Relaxed structures from a DFT study of Al on W's site at the 1/2⟨111⟩ 71° mixed dislocation in W (Im-3m)

They can include metastable forms and reference structures, such as a clean host or a free molecule. Learned potentials proposed many of the starting structures, and made any amorphous part.

The defect in the dipole's cell (AlW608), relaxed in PBEsol with the first 420 atoms held:
609
Lattice="37.532 0 -0.4553 1.2473 31.2353 0.4388 0 0 8.1959" pbc="T T T"
W 36.922 8.81 -0.157
W 33.022 10.916 -0.154
W 36.726 13.341 -0.213
W 33.29 2.059 -0.055
W 29.279 4.149 -0.1
W 21.42 4.219 -0.142
W 37.208 4.397 -0.07
W 25.363 6.362 -0.116
W 33.159 6.452 -0.11
W 17.566 6.561 -0.118
W 29.231 8.595 -0.12
W 21.526 8.669 -0.101
W 25.385 10.83 -0.106
W 17.797 11.057 -0.054
W 29.192 13.066 -0.135
W 21.614 13.177 -0.065
W 37.399 0.061 0.01
W 13.908 8.953 -0.039
W 6.756 9.249 0.12
W 10.371 11.446 0.058
W 6.653 13.708 0.131
W 2.994 11.273 0.212
W 3.523 6.744 0.343
W 3.838 2.419 0.469
W 7.911 0.322 0.568
W 7.907 4.784 0.565
W 15.943 0.062 0.672
W 11.978 2.424 0.666
W 35.546 11.012 0.735
W 35.432 15.554 0.689
W 24.043 4.155 0.781
W 31.907 4.207 0.823
W 16.131 4.413 0.751
W 27.957 6.356 0.797
W 20.171 6.474 0.792
W 35.771 6.537 0.798
W 12.288 6.76 0.789
W 24.091 8.611 0.802
W 31.803 8.641 0.783
W 16.423 8.842 0.838
W 27.934 10.818 0.79
W 20.313 10.959 0.836
W 24.13 13.098 0.822
W 31.718 13.124 0.751
W 35.968 2.169 0.872
W 12.826 11.303 0.92
W 16.62 13.393 0.892
W 16.709 17.959 0.935
W 9.076 9.259 1.008
W 9.16 13.718 0.997
W 12.926 15.843 0.955
W 9.161 18.182 1.005
W 5.337 20.39 1.029
W 12.977 20.359 0.983
W 1.452 22.523 1.033
W 9.16 22.655 1.008
W 13.052 24.835 1.013
W 5.264 24.85 1.003
W 1.271 26.945 0.972
W 9.16 27.111 1.008
W 5.193 29.272 0.968
W 13.122 29.267 1.047
W 5.451 11.428 1.072
W 1.678 13.475 1.123
W 5.385 15.907 1.051
W 1.591 18.018 1.079
W 1.912 8.925 1.174
W 2.36 4.516 1.311
W 6.277 6.861 1.318
W 2.561 0.18 1.399
W 6.558 2.53 1.437
W 37.383 29.07 1.386
W 10.575 0.283 1.526
W 37.806 20.226 1.523
W 37.581 24.701 1.46
W 14.682 2.297 1.61
W 10.719 4.663 1.593
W 34.229 13.221 1.635
W 37.92 15.684 1.569
W 26.66 4.128 1.707
W 18.784 4.309 1.671
W 34.549 4.293 1.742
W 22.768 6.404 1.702
W 30.556 6.389 1.712
W 14.949 6.658 1.708
W 26.66 8.584 1.707
W 18.968 8.748 1.732
W 34.368 8.715 1.682
W 30.483 10.849 1.685
W 22.843 10.88 1.731
W 26.659 13.057 1.709
W 11.452 9.096 1.848
W 15.3 11.17 1.795
W 19.111 13.28 1.779
W 15.421 15.735 1.838
W 7.911 11.514 1.931
W 11.654 13.638 1.864
W 7.902 15.95 1.929
W 11.69 18.141 1.892
W 15.507 20.279 1.878
W 7.886 20.421 1.924
W 4.017 22.598 1.932
W 11.729 22.629 1.912
W 7.863 24.883 1.917
W 3.912 27.032 1.891
W 11.777 27.084 1.933
W 7.839 29.327 1.903
W 4.376 9.074 2.019
W 4.16 13.613 1.998
W 4.102 18.114 1.963
W 15.78 29.173 1.978
W 0.517 11.131 2.072
W 0.861 6.637 2.158
W 35.952 31.177 2.249
W 5.245 0.282 2.342
W 1.129 2.289 2.257
W 5.096 4.655 2.27
W 9.261 2.533 2.429
W 13.256 0.18 2.469
W 17.369 2.176 2.541
W 9.531 6.867 2.54
W 36.726 13.341 2.519
W 32.94 15.429 2.542
W 36.627 17.897 2.471
W 29.279 4.149 2.632
W 21.42 4.219 2.59
W 13.451 4.529 2.555
W 25.363 6.362 2.616
W 33.159 6.452 2.622
W 17.566 6.561 2.614
W 29.231 8.595 2.612
W 21.526 8.669 2.631
W 36.922 8.81 2.575
W 25.385 10.83 2.626
W 33.022 10.916 2.578
W 29.192 13.066 2.597
W 37.399 0.061 2.742
W 33.29 2.059 2.677
W 37.208 4.397 2.662
W 13.908 8.953 2.693
W 17.797 11.057 2.678
W 21.614 13.177 2.667
W 14.137 13.515 2.74
W 17.91 15.619 2.723
W 10.371 11.446 2.79
W 10.42 15.925 2.807
W 14.206 18.062 2.78
W 6.628 18.173 2.849
W 10.435 20.409 2.82
W 6.588 22.644 2.835
W 14.294 22.57 2.815
W 2.66 24.786 2.824
W 10.456 24.877 2.831
W 6.541 27.09 2.815
W 2.529 29.18 2.769
W 10.478 29.326 2.844
W 6.756 9.249 2.852
W 2.994 11.273 2.944
W 6.653 13.708 2.863
W 2.88 15.809 2.904
W 2.798 20.323 2.869
W 14.401 27.02 2.856
W 3.523 6.744 3.075
W 3.838 2.419 3.201
W 7.911 0.322 3.3
W 7.907 4.784 3.297
W 15.943 0.062 3.404
W 11.978 2.424 3.398
W 35.432 15.554 3.421
W 24.043 4.155 3.513
W 16.131 4.413 3.483
W 27.957 6.356 3.529
W 20.171 6.474 3.524
W 35.771 6.537 3.53
W 12.288 6.76 3.521
W 24.091 8.611 3.534
W 31.803 8.641 3.515
W 27.934 10.818 3.522
W 35.546 11.012 3.467
W 31.718 13.124 3.483
W 35.968 2.169 3.604
W 31.907 4.207 3.555
W 16.423 8.842 3.57
W 20.313 10.959 3.568
W 24.13 13.098 3.554
W 16.62 13.393 3.624
W 9.076 9.259 3.741
W 12.826 11.303 3.652
W 9.16 13.718 3.729
W 12.926 15.843 3.687
W 16.709 17.959 3.667
W 9.161 18.182 3.737
W 12.977 20.359 3.715
W 9.16 22.655 3.74
W 13.052 24.835 3.745
W 5.264 24.85 3.735
W 1.271 26.945 3.704
W 9.16 27.111 3.74
W 5.193 29.272 3.7
W 5.451 11.428 3.804
W 5.385 15.907 3.783
W 1.591 18.018 3.811
W 5.337 20.39 3.761
W 1.452 22.523 3.765
W 13.122 29.267 3.779
W 1.912 8.925 3.906
W 1.678 13.475 3.855
W 2.36 4.516 4.043
W 6.277 6.861 4.05
W 2.561 0.18 4.131
W 37.383 29.07 4.118
W 6.558 2.53 4.169
W 37.581 24.701 4.192
W 10.576 0.283 4.258
W 14.682 2.297 4.342
W 10.719 4.663 4.325
W 37.92 15.684 4.301
W 37.806 20.226 4.255
W 26.66 4.128 4.439
W 18.784 4.309 4.403
W 22.768 6.404 4.434
W 30.556 6.389 4.444
W 14.949 6.658 4.44
W 26.66 8.584 4.439
W 34.368 8.715 4.414
W 30.483 10.849 4.417
W 26.659 13.057 4.441
W 34.229 13.221 4.367
W 34.549 4.293 4.474
W 18.968 8.748 4.464
W 22.843 10.88 4.463
W 15.3 11.17 4.526
W 19.111 13.28 4.511
W 11.452 9.096 4.58
W 11.655 13.638 4.596
W 15.421 15.735 4.57
W 11.69 18.141 4.624
W 15.507 20.279 4.61
W 11.729 22.629 4.644
W 7.863 24.883 4.649
W 3.912 27.032 4.623
W 7.839 29.327 4.635
W 7.911 11.514 4.663
W 4.16 13.613 4.73
W 7.902 15.95 4.661
W 4.102 18.114 4.695
W 7.886 20.421 4.656
W 4.017 22.598 4.664
W 11.777 27.084 4.665
W 15.78 29.173 4.71
W 4.376 9.074 4.751
W 0.517 11.131 4.804
W 0.861 6.637 4.89
W 1.129 2.289 4.989
W 5.096 4.655 5.002
W 35.952 31.177 4.981
W 5.245 0.282 5.074
W 13.256 0.18 5.201
W 9.261 2.533 5.161
W 36.627 17.897 5.203
W 17.369 2.176 5.273
W 21.42 4.219 5.322
W 13.451 4.529 5.287
W 25.363 6.362 5.348
W 17.566 6.561 5.346
W 9.53 6.866 5.272
W 29.231 8.595 5.344
W 36.922 8.81 5.307
W 33.022 10.916 5.31
W 29.192 13.066 5.329
W 36.726 13.341 5.251
W 32.94 15.429 5.274
W 33.29 2.059 5.409
W 29.279 4.149 5.364
W 37.207 4.397 5.394
W 33.159 6.452 5.354
W 21.526 8.669 5.363
W 13.908 8.953 5.425
W 25.385 10.83 5.358
W 17.797 11.057 5.41
W 21.614 13.177 5.399
W 37.399 0.061 5.474
W 10.371 11.446 5.522
W 14.137 13.515 5.472
W 17.91 15.619 5.455
W 10.42 15.925 5.539
W 14.206 18.062 5.511
W 14.294 22.57 5.547
W 6.541 27.09 5.547
W 2.529 29.18 5.501
W 6.756 9.249 5.584
W 6.653 13.708 5.595
W 2.88 15.809 5.636
W 6.628 18.173 5.581
W 2.798 20.323 5.601
W 10.435 20.409 5.552
W 6.588 22.644 5.567
W 2.66 24.786 5.556
W 10.456 24.877 5.563
W 14.401 27.02 5.588
W 10.478 29.326 5.576
W 2.994 11.273 5.676
W 3.523 6.744 5.807
W 3.838 2.419 5.933
W 7.911 0.322 6.032
W 7.907 4.784 6.029
W 15.943 0.062 6.136
W 11.978 2.424 6.13
W 24.043 4.155 6.245
W 16.131 4.413 6.215
W 31.803 8.641 6.246
W 35.546 11.012 6.199
W 31.718 13.124 6.215
W 35.432 15.554 6.153
W 35.968 2.169 6.336
W 31.907 4.207 6.287
W 27.957 6.356 6.261
W 20.171 6.474 6.256
W 35.771 6.537 6.262
W 12.288 6.76 6.253
W 24.091 8.611 6.266
W 16.423 8.842 6.302
W 27.934 10.818 6.254
W 20.313 10.959 6.3
W 24.13 13.098 6.286
W 12.826 11.303 6.384
W 16.62 13.393 6.356
W 12.926 15.843 6.419
W 16.709 17.959 6.399
W 12.977 20.359 6.447
W 1.271 26.945 6.436
W 5.193 29.272 6.432
W 9.076 9.26 6.472
W 5.451 11.428 6.536
W 9.16 13.718 6.46
W 5.385 15.907 6.515
W 1.591 18.018 6.543
W 9.161 18.182 6.469
W 5.337 20.39 6.493
W 1.452 22.523 6.497
W 9.16 22.655 6.472
W 13.052 24.835 6.477
W 5.264 24.85 6.467
W 9.16 27.111 6.472
W 13.122 29.267 6.511
W 1.912 8.925 6.638
W 1.678 13.475 6.587
W 2.36 4.516 6.775
W 6.277 6.861 6.782
W 2.561 0.18 6.863
W 6.558 2.53 6.901
W 37.581 24.701 6.924
W 37.383 29.07 6.85
W 10.575 0.283 6.99
W 37.92 15.684 7.033
W 37.806 20.226 6.987
W 14.682 2.297 7.074
W 18.784 4.309 7.135
W 10.719 4.663 7.057
W 34.368 8.715 7.146
W 30.483 10.849 7.149
W 34.229 13.221 7.099
W 26.66 4.128 7.171
W 34.549 4.293 7.206
W 22.768 6.404 7.166
W 30.556 6.389 7.176
W 14.949 6.658 7.172
W 26.66 8.584 7.171
W 18.968 8.748 7.196
W 22.843 10.88 7.195
W 26.659 13.057 7.173
W 19.111 13.28 7.243
W 11.452 9.096 7.312
W 15.3 11.17 7.259
W 11.654 13.638 7.328
W 15.421 15.735 7.302
W 15.507 20.279 7.342
W 7.911 11.514 7.395
W 7.902 15.95 7.393
W 4.102 18.114 7.427
W 11.69 18.141 7.356
W 7.886 20.421 7.388
W 4.017 22.598 7.396
W 11.729 22.629 7.376
W 7.863 24.883 7.381
W 3.912 27.032 7.355
W 11.777 27.084 7.397
W 15.78 29.173 7.442
W 7.839 29.327 7.367
W 4.376 9.074 7.483
W 0.517 11.131 7.536
W 4.16 13.613 7.462
W 0.861 6.637 7.622
W 1.129 2.289 7.721
W 5.096 4.655 7.734
W 35.952 31.177 7.713
W 5.245 0.282 7.806
W 13.256 0.18 7.933
W 9.261 2.532 7.893
W 36.627 17.897 7.935
W 17.369 2.176 8.005
W 13.451 4.529 8.019
W 9.531 6.866 8.004
W 32.94 15.429 8.006
W 14.137 13.515 8.204
W 17.91 15.619 8.187
W 14.206 18.062 8.244
W 2.529 29.18 8.234
W 10.42 15.925 8.271
W 6.628 18.173 8.313
W 2.798 20.323 8.333
W 10.435 20.409 8.284
W 6.588 22.644 8.299
W 14.294 22.57 8.279
W 2.66 24.786 8.288
W 10.456 24.877 8.295
W 14.401 27.02 8.32
W 6.541 27.09 8.279
W 10.478 29.326 8.308
W 2.88 15.809 8.368
W 25.342 1.911 -0.126
Al 26.412 24.39 0.228
W 22.373 26.7 0.164
W 26.566 28.698 0.302
W 22.569 31.052 0.251
W 30.576 30.959 0.375
W 30.746 26.592 0.453
W 34.694 28.952 0.458
W 35.302 20.107 0.64
W 34.963 24.602 0.555
W 20.042 2.063 0.738
W 31.658 17.63 0.713
W 31.439 22.168 0.684
W 27.98 1.912 0.814
W 27.919 15.291 0.783
W 24.166 17.602 0.844
W 27.901 19.741 0.779
W 20.4 15.502 0.874
W 20.516 20.063 0.917
W 24.345 22.135 0.852
W 16.85 22.491 0.981
W 20.866 24.576 1.012
W 17.037 26.931 1.044
W 21.145 28.937 1.108
W 25.1 26.578 1.164
W 25.248 30.949 1.195
W 29.278 28.716 1.294
W 33.261 31.062 1.317
W 29.585 24.38 1.406
W 33.467 26.726 1.405
W 33.906 22.314 1.535
W 34.141 17.764 1.589
W 30.364 19.816 1.636
W 22.7 1.969 1.67
W 30.627 1.968 1.748
W 30.435 15.334 1.661
W 26.661 17.526 1.711
W 26.731 22.037 1.671
W 22.896 15.395 1.756
W 19.199 17.844 1.82
W 22.994 19.936 1.786
W 19.392 22.394 1.874
W 23.534 24.473 1.924
W 15.65 24.766 1.923
W 19.692 26.824 1.966
W 19.88 31.175 2.044
W 23.848 28.806 2.058
W 27.928 26.453 2.158
W 27.911 30.913 2.155
W 36.147 26.842 2.33
W 31.989 28.827 2.251
W 36.43 22.428 2.415
W 32.306 24.497 2.369
W 32.822 19.968 2.498
W 25.342 1.91 2.606
W 25.401 15.316 2.636
W 29.165 17.536 2.577
W 25.45 19.796 2.645
W 29.054 22.002 2.58
W 21.682 17.72 2.702
W 18.021 20.181 2.767
W 21.899 22.28 2.752
W 18.253 24.678 2.832
W 26.298 24.38 2.95
W 22.372 26.699 2.901
W 18.455 29.061 2.907
W 26.567 28.699 3.035
W 22.568 31.053 2.984
W 30.578 30.961 3.109
W 30.741 26.592 3.186
W 34.694 28.952 3.19
W 34.962 24.602 3.287
W 31.659 17.629 3.445
W 35.302 20.107 3.372
W 31.438 22.17 3.416
W 27.979 1.913 3.544
W 20.042 2.062 3.47
W 27.919 15.291 3.515
W 27.904 19.739 3.502
W 20.399 15.502 3.606
W 24.166 17.601 3.575
W 20.517 20.064 3.646
W 24.354 22.137 3.579
W 16.85 22.491 3.713
W 20.872 24.577 3.739
W 17.037 26.931 3.776
W 21.145 28.938 3.84
W 25.105 26.569 3.886
W 25.247 30.949 3.927
W 29.266 28.704 4.019
W 33.263 31.062 4.049
W 29.579 24.379 4.132
W 33.467 26.725 4.136
W 34.141 17.764 4.321
W 33.907 22.314 4.267
W 22.7 1.969 4.403
W 30.435 15.333 4.393
W 26.662 17.524 4.443
W 30.363 19.819 4.368
W 26.726 21.962 4.42
W 30.627 1.968 4.481
W 22.894 15.394 4.488
W 22.99 19.929 4.516
W 19.199 17.843 4.552
W 19.389 22.395 4.606
W 23.529 24.47 4.669
W 15.65 24.766 4.655
W 19.692 26.823 4.699
W 23.856 28.795 4.796
W 19.879 31.175 4.777
W 27.933 26.447 4.897
W 27.913 30.911 4.888
W 31.987 28.827 4.984
W 36.43 22.427 5.146
W 32.307 24.496 5.104
W 36.147 26.842 5.062
W 32.822 19.968 5.23
W 25.342 1.91 5.338
W 29.164 17.538 5.309
W 29.05 22.006 5.318
W 25.401 15.315 5.368
W 21.682 17.718 5.434
W 25.443 19.793 5.38
W 18.021 20.181 5.499
W 21.899 22.276 5.476
W 26.317 24.344 5.649
W 18.252 24.678 5.564
W 22.374 26.703 5.631
W 18.455 29.061 5.639
W 22.569 31.053 5.714
W 26.564 28.702 5.761
W 30.579 30.964 5.838
W 30.746 26.587 5.913
W 34.694 28.952 5.921
W 34.963 24.602 6.019
W 35.302 20.107 6.104
W 31.44 22.168 6.145
W 20.042 2.063 6.202
W 27.919 15.291 6.247
W 31.658 17.629 6.177
W 27.902 19.734 6.241
W 27.98 1.913 6.278
W 20.399 15.502 6.338
W 24.166 17.599 6.308
W 24.339 22.126 6.312
W 20.515 20.062 6.379
W 16.85 22.491 6.446
W 20.872 24.577 6.474
W 17.036 26.931 6.508
W 25.137 26.527 6.633
W 21.145 28.937 6.572
W 25.248 30.948 6.66
W 29.27 28.708 6.754
W 33.262 31.063 6.782
W 29.574 24.381 6.872
W 33.468 26.725 6.869
W 33.908 22.313 6.999
W 22.7 1.968 7.134
W 30.435 15.334 7.125
W 34.141 17.764 7.053
W 30.361 19.819 7.099
W 30.628 1.969 7.213
W 22.895 15.394 7.221
W 26.66 17.526 7.177
W 26.712 22.019 7.157
W 19.199 17.843 7.284
W 22.987 19.924 7.25
W 19.391 22.394 7.337
W 23.507 24.459 7.388
W 15.649 24.766 7.387
W 19.693 26.824 7.43
W 23.85 28.803 7.52
W 19.881 31.174 7.509
W 27.98 26.5 7.613
W 27.911 30.913 7.619
W 31.988 28.826 7.714
W 32.312 24.494 7.834
W 36.147 26.842 7.794
W 36.43 22.428 7.879
W 29.164 17.537 8.042
W 32.822 19.968 7.961
W 29.058 21.989 8.039
W 25.402 15.315 8.1
W 25.447 19.802 8.108
W 21.683 17.72 8.167
W 18.021 20.181 8.231
W 21.896 22.273 8.211
W 18.254 24.678 8.294
W 18.454 29.062 8.371
